Relaxed structures: P6/mmm NdGa2(10-11) on I-42d ZnCN2(100)

4 cells of NdGa2(10-11) on 2 of ZnCN2(100), with [1-210] along [010]; the film is strained by +2.7% and −3.5% in the plane and +0.4% along its normal. The learned potential PET-MAD placed the film on the substrate, for up to three pairs of terminations. DFT then relaxed up to 6 Å on each side of the interface, with the rest of the substrate held and the rest of the film rigid, and the same atoms of each slab alone.

The interface (40 C, 40 Ga, 80 N, 20 Nd and 40 Zn atoms), relaxed in r2SCAN+rVV10:
220
Lattice="0 8.6927 0 -10.8984 0 0 0 0 48" pbc="T T F"
N -10.594 1.459 6.646
N -5.145 1.459 6.646
C -6.132 2.172 6.634
C -0.683 2.172 6.634
N -7.119 2.885 6.664
N -1.67 2.885 6.664
Zn -8.866 2.195 6.804
Zn -3.417 2.195 6.804
N -8.458 0.159 7.799
N -3.009 0.159 7.799
N -9.257 4.176 7.802
N -3.808 4.176 7.802
C -10.255 4.594 8.344
C -4.806 4.594 8.344
C -7.457 8.445 8.343
C -2.008 8.445 8.343
Zn -10.277 0.336 8.434
Zn -4.828 0.336 8.434
Zn -7.433 4.012 8.454
Zn -1.984 4.012 8.454
N -5.844 4.994 8.868
N -0.395 4.994 8.868
N -6.413 8.055 8.865
N -0.964 8.055 8.865
N -9.985 1.716 9.927
N -4.536 1.716 9.927
N -7.725 2.633 9.935
N -2.275 2.633 9.935
C -8.856 2.175 9.973
C -3.406 2.175 9.973
Zn -6.132 6.527 10.1
Zn -0.683 6.527 10.1
Zn -6.127 2.173 10.967
Zn -0.678 2.173 10.967
N -7.751 5.99 11.119
N -2.302 5.99 11.119
C -8.855 6.518 11.094
C -3.405 6.518 11.094
N -9.957 7.046 11.125
N -4.508 7.046 11.125
N -6.378 0.618 12.194
N -0.929 0.618 12.194
N -5.883 3.728 12.194
N -0.433 3.728 12.194
C -7.493 0.582 12.702
C -2.043 0.582 12.702
C -10.217 3.764 12.702
C -4.768 3.764 12.702
Zn -7.493 4.741 12.702
Zn -2.043 4.741 12.702
Zn -10.217 8.298 12.702
Zn -4.768 8.298 12.702
N -8.607 0.618 13.21
N -3.158 0.618 13.21
N -9.103 3.728 13.21
N -3.654 3.728 13.21
N -7.245 6.011 14.257
N -1.796 6.011 14.257
C -6.13 6.519 14.293
C -0.681 6.519 14.293
N -10.465 7.028 14.257
N -5.016 7.028 14.257
Zn -8.855 2.173 14.48
Zn -3.406 2.173 14.48
Zn -8.855 6.519 15.27
Zn -3.406 6.519 15.27
N -10.465 1.665 15.494
N -5.016 1.665 15.494
C -6.13 2.173 15.457
C -0.681 2.173 15.457
N -7.245 2.682 15.494
N -1.796 2.682 15.494
N -9.103 4.965 16.54
N -3.654 4.965 16.54
N -8.607 8.074 16.54
N -3.158 8.074 16.54
Zn -10.217 0.395 17.048
Zn -4.768 0.395 17.048
Zn -7.493 3.951 17.048
Zn -2.043 3.951 17.048
C -10.217 4.928 17.048
C -4.768 4.928 17.048
C -7.493 8.111 17.048
C -2.043 8.111 17.048
N -5.883 4.965 17.557
N -0.433 4.965 17.557
N -6.378 8.074 17.557
N -0.929 8.074 17.557
N -9.97 1.665 18.603
N -4.52 1.665 18.603
C -8.855 2.173 18.64
C -3.406 2.173 18.64
N -7.74 2.682 18.603
N -2.291 2.682 18.603
Zn -6.13 6.519 18.827
Zn -0.681 6.519 18.827
Zn -6.13 2.173 19.616
Zn -0.681 2.173 19.616
N -7.74 6.011 19.84
N -2.291 6.011 19.84
C -8.855 6.519 19.804
C -3.406 6.519 19.804
N -9.97 7.028 19.84
N -4.52 7.028 19.84
N -6.378 0.618 20.886
N -0.929 0.618 20.886
N -5.883 3.728 20.886
N -0.433 3.728 20.886
C -7.493 0.582 21.395
C -2.043 0.582 21.395
C -10.217 3.764 21.395
C -4.768 3.764 21.395
Zn -7.493 4.741 21.395
Zn -2.043 4.741 21.395
Zn -10.217 8.298 21.395
Zn -4.768 8.298 21.395
N -8.607 0.618 21.903
N -3.158 0.618 21.903
N -9.103 3.728 21.903
N -3.654 3.728 21.903
N -7.177 5.938 22.967
N -1.764 5.992 22.969
C -6.079 6.478 23.004
C -0.658 6.517 23.001
N -10.451 7.046 22.968
N -4.981 7.021 22.982
Zn -8.85 2.18 23.149
Zn -3.436 2.179 23.176
Zn -8.799 6.497 23.942
Zn -3.371 6.492 24.018
N -5.103 1.639 24.076
N -10.505 1.659 24.075
C -6.199 2.173 24.136
C -0.706 2.19 24.09
N -1.803 2.729 24.156
N -7.31 2.682 24.253
N -8.365 8.08 25.032
N -3.081 8.068 25.245
N -3.616 4.977 25.314
N -9.235 5.078 25.262
Zn -10.039 0.306 25.442
Zn -4.73 0.419 25.693
Zn -1.899 4.025 25.713
Zn -7.622 4.052 25.701
C -1.963 8.194 25.733
C -4.727 4.78 25.793
C -10.327 5.156 25.826
C -7.407 8.35 25.752
N -5.807 4.564 26.331
N -0.528 5.266 26.348
N -0.853 8.265 26.257
N -6.484 8.662 26.491
N -4.048 1.873 26.844
C -2.877 2.146 27.021
N -9.445 1.268 27.127
N -1.705 2.497 27.199
C -8.808 2.304 27.305
N -8.096 3.272 27.524
Zn -5.329 3.122 27.74
Zn -0.416 0.931 27.84
Nd -1.348 6.537 28.461
Nd -7.212 0.378 28.986
Nd -7.198 4.845 29.422
Ga -5.145 7.024 29.608
Nd -1.69 2.765 29.814
Ga -10.449 4.783 29.779
Ga -3.733 4.962 29.851
Ga -5.191 2.705 30.036
Ga -9.242 6.991 29.959
Ga -10.849 0.227 30.077
Ga -4.228 0.468 30.643
Ga -9.579 2.578 30.642
Ga -7.254 2.676 31.785
Ga -1.791 4.981 31.834
Ga -7.337 6.996 31.827
Ga -1.852 0.441 31.915
Nd -4.113 6.91 32.583
Nd -9.496 0.435 32.684
Nd -4.047 2.752 32.712
Nd -9.581 4.892 32.665
Ga -6.333 0.49 32.759
Ga -0.99 2.681 32.943
Ga -6.647 4.844 33.041
Ga -1.213 7.039 33.164
Ga -4.882 0.503 34.837
Ga -10.331 2.676 34.837
Ga -4.882 4.849 34.837
Ga -10.331 7.023 34.837
Nd -1.776 0.503 35.297
Nd -7.225 2.676 35.297
Nd -1.776 4.849 35.297
Nd -7.225 7.023 35.297
Ga -9.567 0.503 35.755
Ga -4.118 2.676 35.755
Ga -9.567 4.849 35.755
Ga -4.118 7.023 35.755
Ga -8.041 0.501 37.721
Ga -2.592 2.674 37.721
Ga -8.041 4.848 37.721
Ga -2.592 7.021 37.721
Nd -4.929 0.504 38.054
Nd -10.378 2.677 38.054
Nd -4.929 4.85 38.054
Nd -10.378 7.023 38.054
Ga -1.871 0.502 38.775
Ga -7.32 2.676 38.775
Ga -1.871 4.849 38.775
Ga -7.32 7.022 38.775
Ga -0.019 0.504 40.475
Ga -5.468 2.677 40.475
Ga -0.019 4.85 40.475
Ga -5.468 7.023 40.475
Nd -7.843 0.504 41.061
Nd -2.394 2.677 41.061
Nd -7.843 4.85 41.061
Nd -2.394 7.024 41.061
Ga -4.454 0.503 41.242
Ga -9.903 2.676 41.242
Ga -4.454 4.849 41.242
Ga -9.903 7.022 41.242

The strained slab of P6/mmm NdGa2(10-11) alone (40 Ga and 20 Nd atoms), relaxed in r2SCAN+rVV10:
60
Lattice="0 8.6927 0 -10.8984 0 0 0 0 25.6" pbc="T T F"
Ga -9.978 0.533 6.93
Ga -4.528 2.706 6.928
Ga -9.979 4.88 6.93
Ga -4.529 7.053 6.928
Nd -6.593 0.534 7.218
Nd -1.144 2.707 7.218
Nd -6.593 4.88 7.218
Nd -1.144 7.053 7.218
Ga -3.532 0.533 7.755
Ga -8.981 2.707 7.754
Ga -3.533 4.88 7.755
Ga -8.981 7.053 7.755
Ga -1.743 0.534 9.48
Ga -7.194 2.707 9.481
Ga -1.743 4.88 9.479
Ga -7.194 7.053 9.481
Nd -9.558 0.534 10.079
Nd -4.109 2.707 10.078
Nd -9.558 4.88 10.079
Nd -4.109 7.053 10.078
Ga -6.528 0.534 10.539
Ga -1.08 2.707 10.539
Ga -6.527 4.88 10.538
Ga -1.08 7.053 10.539
Ga -4.889 0.535 12.349
Ga -10.338 2.708 12.349
Ga -4.889 4.881 12.349
Ga -10.338 7.054 12.349
Nd -1.783 0.535 12.809
Nd -7.233 2.708 12.809
Nd -1.783 4.881 12.809
Nd -7.233 7.054 12.809
Ga -9.574 0.534 13.267
Ga -4.125 2.708 13.267
Ga -9.574 4.881 13.267
Ga -4.125 7.054 13.267
Ga -8.049 0.533 15.233
Ga -2.599 2.706 15.233
Ga -8.049 4.879 15.233
Ga -2.599 7.052 15.233
Nd -4.936 0.535 15.566
Nd -10.385 2.708 15.566
Nd -4.936 4.882 15.566
Nd -10.385 7.055 15.566
Ga -1.878 0.534 16.288
Ga -7.327 2.707 16.288
Ga -1.878 4.88 16.288
Ga -7.327 7.053 16.288
Ga -0.026 0.535 17.987
Ga -5.475 2.708 17.987
Ga -0.026 4.881 17.987
Ga -5.475 7.055 17.987
Nd -7.85 0.535 18.573
Nd -2.401 2.709 18.573
Nd -7.85 4.882 18.573
Nd -2.401 7.055 18.573
Ga -4.461 0.534 18.754
Ga -9.91 2.708 18.754
Ga -4.461 4.881 18.754
Ga -9.91 7.054 18.754

The interface (40 C, 40 Ga, 80 N, 20 Nd and 40 Zn atoms), relaxed in r2SCAN+rVV10:
220
Lattice="0 8.6927 0 -10.8984 0 0 0 0 50.4" pbc="T T F"
N -9.059 4.69 7.182
N -3.61 4.69 7.182
C -10.152 4.885 7.615
C -4.702 4.885 7.615
Zn -7.446 4.082 7.936
Zn -1.997 4.082 7.936
N -5.851 5.148 8.044
N -0.402 5.148 8.044
N -7.53 2.524 9.041
N -2.081 2.524 9.041
C -8.685 2.099 9.279
C -3.236 2.099 9.279
N -9.769 1.661 9.496
N -4.32 1.661 9.496
Zn -5.943 6.158 9.664
Zn -0.494 6.158 9.664
Zn -6.039 2.085 10.192
Zn -0.59 2.085 10.192
C -8.777 6.527 10.429
C -3.328 6.527 10.429
N -7.681 6.002 10.479
N -2.231 6.002 10.479
N -9.893 7.024 10.478
N -4.444 7.024 10.478
N -5.861 3.784 11.432
N -0.412 3.784 11.432
N -6.364 0.599 11.526
N -0.915 0.599 11.526
C -7.467 0.566 12.047
C -2.018 0.566 12.047
C -10.211 3.777 11.968
C -4.762 3.777 11.968
Zn -10.183 8.321 12.021
Zn -4.734 8.321 12.021
Zn -7.483 4.7 12.074
Zn -2.034 4.7 12.074
N -9.111 3.708 12.496
N -3.662 3.708 12.496
N -8.568 0.595 12.573
N -3.119 0.595 12.573
N -7.245 6.011 13.563
N -1.796 6.011 13.563
C -6.13 6.519 13.599
C -0.681 6.519 13.599
N -10.465 7.028 13.563
N -5.016 7.028 13.563
Zn -8.855 2.173 13.786
Zn -3.406 2.173 13.786
Zn -8.855 6.519 14.576
Zn -3.406 6.519 14.576
N -10.465 1.665 14.799
N -5.016 1.665 14.799
C -6.13 2.173 14.763
C -0.681 2.173 14.763
N -7.245 2.682 14.799
N -1.796 2.682 14.799
N -9.103 4.965 15.846
N -3.654 4.965 15.846
N -8.607 8.074 15.846
N -3.158 8.074 15.846
Zn -10.217 0.395 16.354
Zn -4.768 0.395 16.354
Zn -7.493 3.951 16.354
Zn -2.043 3.951 16.354
C -10.217 4.928 16.354
C -4.768 4.928 16.354
C -7.493 8.111 16.354
C -2.043 8.111 16.354
N -5.883 4.965 16.863
N -0.433 4.965 16.863
N -6.378 8.074 16.863
N -0.929 8.074 16.863
N -9.97 1.665 17.909
N -4.52 1.665 17.909
C -8.855 2.173 17.945
C -3.406 2.173 17.945
N -7.74 2.682 17.909
N -2.291 2.682 17.909
Zn -6.13 6.519 18.133
Zn -0.681 6.519 18.133
Zn -6.13 2.173 18.922
Zn -0.681 2.173 18.922
N -7.74 6.011 19.146
N -2.291 6.011 19.146
C -8.855 6.519 19.11
C -3.406 6.519 19.11
N -9.97 7.028 19.146
N -4.52 7.028 19.146
N -6.378 0.618 20.192
N -0.929 0.618 20.192
N -5.883 3.728 20.192
N -0.433 3.728 20.192
C -7.493 0.582 20.701
C -2.043 0.582 20.701
C -10.217 3.764 20.701
C -4.768 3.764 20.701
Zn -7.493 4.741 20.701
Zn -2.043 4.741 20.701
Zn -10.217 8.298 20.701
Zn -4.768 8.298 20.701
N -8.607 0.618 21.209
N -3.158 0.618 21.209
N -9.103 3.728 21.209
N -3.654 3.728 21.209
N -7.245 6.011 22.255
N -1.796 6.011 22.255
C -6.13 6.519 22.292
C -0.681 6.519 22.292
N -10.465 7.028 22.255
N -5.016 7.028 22.255
Zn -8.855 2.173 22.479
Zn -3.406 2.173 22.479
Zn -8.855 6.519 23.269
Zn -3.406 6.519 23.269
N -10.465 1.665 23.492
N -5.016 1.665 23.492
C -6.13 2.173 23.456
C -0.681 2.173 23.456
N -7.245 2.682 23.492
N -1.796 2.682 23.492
N -3.73 4.976 24.51
N -8.547 8.035 24.508
N -9.154 4.918 24.551
N -3.171 8.092 24.555
Zn -10.178 0.301 24.921
Zn -2.144 3.968 25.006
C -10.282 4.915 25.027
C -4.845 4.982 25.024
C -7.445 8.087 25.037
C -2.044 8.125 25.023
Zn -4.783 0.431 25.066
Zn -7.515 3.917 25.129
N -0.514 4.987 25.507
N -5.952 5.068 25.53
N -0.914 8.086 25.498
N -6.346 8.079 25.561
N -2.436 2.505 26.395
N -9.911 1.421 26.578
C -8.816 1.984 26.628
C -3.542 2.033 26.65
N -7.715 2.508 26.629
N -4.653 1.55 26.8
Zn -0.703 6.577 26.805
Zn -6.07 6.61 26.923
Zn -0.693 2.192 27.04
N -7.855 6.19 27.601
N -2.364 6.276 27.782
C -9 6.547 27.808
C -3.475 6.759 27.946
Zn -6.268 2.056 28.038
N -10.158 6.808 28.135
N -0.34 3.69 28.216
N -4.603 7.192 28.186
N -5.8 4.067 28.27
C -4.609 3.987 28.563
C -10.118 3.804 28.709
N -3.506 3.782 29.035
Zn -1.836 4.814 29.082
Zn -7.356 4.932 29.154
N -9.087 3.864 29.358
Nd -4.756 8.314 30.556
Ga -6.793 1.895 30.729
Nd -10.197 6.492 30.665
Ga -1.382 8.614 30.934
Nd -10.199 2.095 30.98
Ga -6.937 6.396 31.06
Nd -4.762 4.263 31.174
Ga -1.23 4.337 31.412
Ga -2.535 6.457 31.63
Ga -7.973 8.553 31.574
Ga -2.291 2.049 31.93
Ga -7.685 4.199 32.022
Ga -4.412 1.96 33.233
Ga -9.937 4.261 33.233
Ga -9.81 8.524 33.299
Ga -4.274 6.428 33.464
Nd -7.468 1.938 33.951
Nd -7.448 6.461 34.032
Nd -2.006 8.513 34.054
Nd -2.092 4.241 34.164
Ga -5.171 4.178 34.342
Ga -10.518 2.044 34.385
Ga -10.38 6.386 34.528
Ga -4.992 8.569 34.485
Ga -1.232 2.043 36.267
Ga -6.681 4.216 36.267
Ga -1.232 6.389 36.267
Ga -6.681 8.563 36.267
Nd -4.338 2.043 36.727
Nd -9.787 4.216 36.727
Nd -4.338 6.389 36.727
Nd -9.787 8.562 36.727
Ga -7.445 2.043 37.185
Ga -1.996 4.216 37.185
Ga -7.445 6.389 37.185
Ga -1.996 8.562 37.185
Ga -8.971 2.041 39.151
Ga -3.522 4.214 39.151
Ga -8.971 6.388 39.151
Ga -3.522 8.561 39.151
Nd -1.185 2.044 39.484
Nd -6.634 4.217 39.484
Nd -1.185 6.39 39.484
Nd -6.634 8.563 39.484
Ga -4.243 2.042 40.205
Ga -9.692 4.215 40.205
Ga -4.243 6.389 40.205
Ga -9.692 8.562 40.205
Ga -6.095 2.044 41.905
Ga -0.646 4.217 41.905
Ga -6.095 6.39 41.905
Ga -0.646 8.563 41.905
Nd -9.169 2.044 42.491
Nd -3.72 4.217 42.491
Nd -9.169 6.39 42.491
Nd -3.72 8.563 42.491
Ga -1.66 2.043 42.672
Ga -7.109 4.216 42.672
Ga -1.66 6.389 42.672
Ga -7.109 8.562 42.672
